Relaxed crystal structures

PdTa2S6 (C2/m), relaxed in r2SCAN+rVV10:
{"group": "C2/m", "cell": {"a": 11.893, "b": 3.279, "c": 9.992, "beta": 115.71}, "sites": [["Pd", "2a", 0, 0, 0], ["Ta", "4i", 0.3151, 0, 0.7059], ["S", "4i", 0.0128, 0, 0.241], ["S", "4i", 0.2172, 0, 0.1277], ["S", "4i", 0.3397, 0, 0.4592]]}

PdPt2S6 (P-31m), relaxed in r2SCAN+rVV10:
{"group": "P-31m", "cell": {"a": 6.146, "c": 5.079}, "sites": [["Pd", "1a", 0, 0, 0], ["Pt", "2c", "1/3", "2/3", 0], ["S", "6k", 0.3344, 0, 0.2423]]}

Pd2PtS6 (P21/c), relaxed in r2SCAN+rVV10:
{"group": "P2_1/c", "cell": {"a": 3.981, "b": 16.288, "c": 5.542, "beta": 105.35}, "sites": [["Pt", "2a", 0, 0, 0], ["Pd", "4e", 0.0099, 0.3334, 0.0003], ["S", "4e", 0.8345, 0.0348, 0.356], ["S", "4e", 0.8441, 0.368, 0.3595], ["S", "4e", 0.8215, 0.7014, 0.3563]]}

Ni2PdS6 (P21/c), relaxed in r2SCAN+rVV10:
{"group": "P2_1/c", "cell": {"a": 3.977, "b": 15.9, "c": 5.392, "beta": 112.64}, "sites": [["Pd", "2a", 0, 0, 0], ["Ni", "4e", -0.0041, 0.3326, 0.0036], ["S", "4e", 0.8323, 0.04, 0.347], ["S", "4e", 0.8268, 0.3664, 0.3279], ["S", "4e", 0.856, 0.706, 0.3343]]}

NiS2 (P21/c), no spin, relaxed in r2SCAN+rVV10:
{"group": "P2_1/c", "cell": {"a": 3.913, "b": 5.227, "c": 5.32, "beta": 114.83}, "sites": [["Ni", "2a", 0, 0, 0], ["S", "4e", 0.8407, 0.1171, 0.3287]]}

Pd2PtS6 (P21/c), relaxed in r2SCAN+rVV10:
{"group": "P2_1/c", "cell": {"a": 11.68, "b": 5.447, "c": 5.544, "beta": 98.21}, "sites": [["Pt", "2a", 0, 0, 0], ["Pd", "4e", 0.3348, -0.0006, 0.5505], ["S", "4e", 0.9456, 0.1076, 0.597], ["S", "4e", 0.2809, 0.1043, 0.9246], ["S", "4e", 0.3902, 0.8964, 0.178]]}

Pd2PtS6 (P21/c), no spin, relaxed in r2SCAN+rVV10:
{"group": "P2_1/c", "cell": {"a": 11.95, "b": 5.429, "c": 5.542, "beta": 105.55}, "sites": [["Pt", "2a", 0, 0, 0], ["Pd", "4e", 0.335, 0.0002, 0.0146], ["S", "4e", 0.9446, 0.1065, 0.3548], ["S", "4e", 0.2791, 0.1034, 0.3724], ["S", "4e", 0.6095, 0.1031, 0.3435]]}

NiPd2S6 (P21/c), relaxed in r2SCAN+rVV10:
{"group": "P2_1/c", "cell": {"a": 3.975, "b": 5.366, "c": 16.41, "beta": 109.29}, "sites": [["Ni", "2a", 0, 0, 0], ["Pd", "4e", -0.0012, 0.0013, 0.3341], ["S", "4e", 0.84, 0.101, 0.1113], ["S", "4e", 0.8392, 0.1192, 0.4519], ["S", "4e", 0.8259, 0.1024, 0.7835]]}
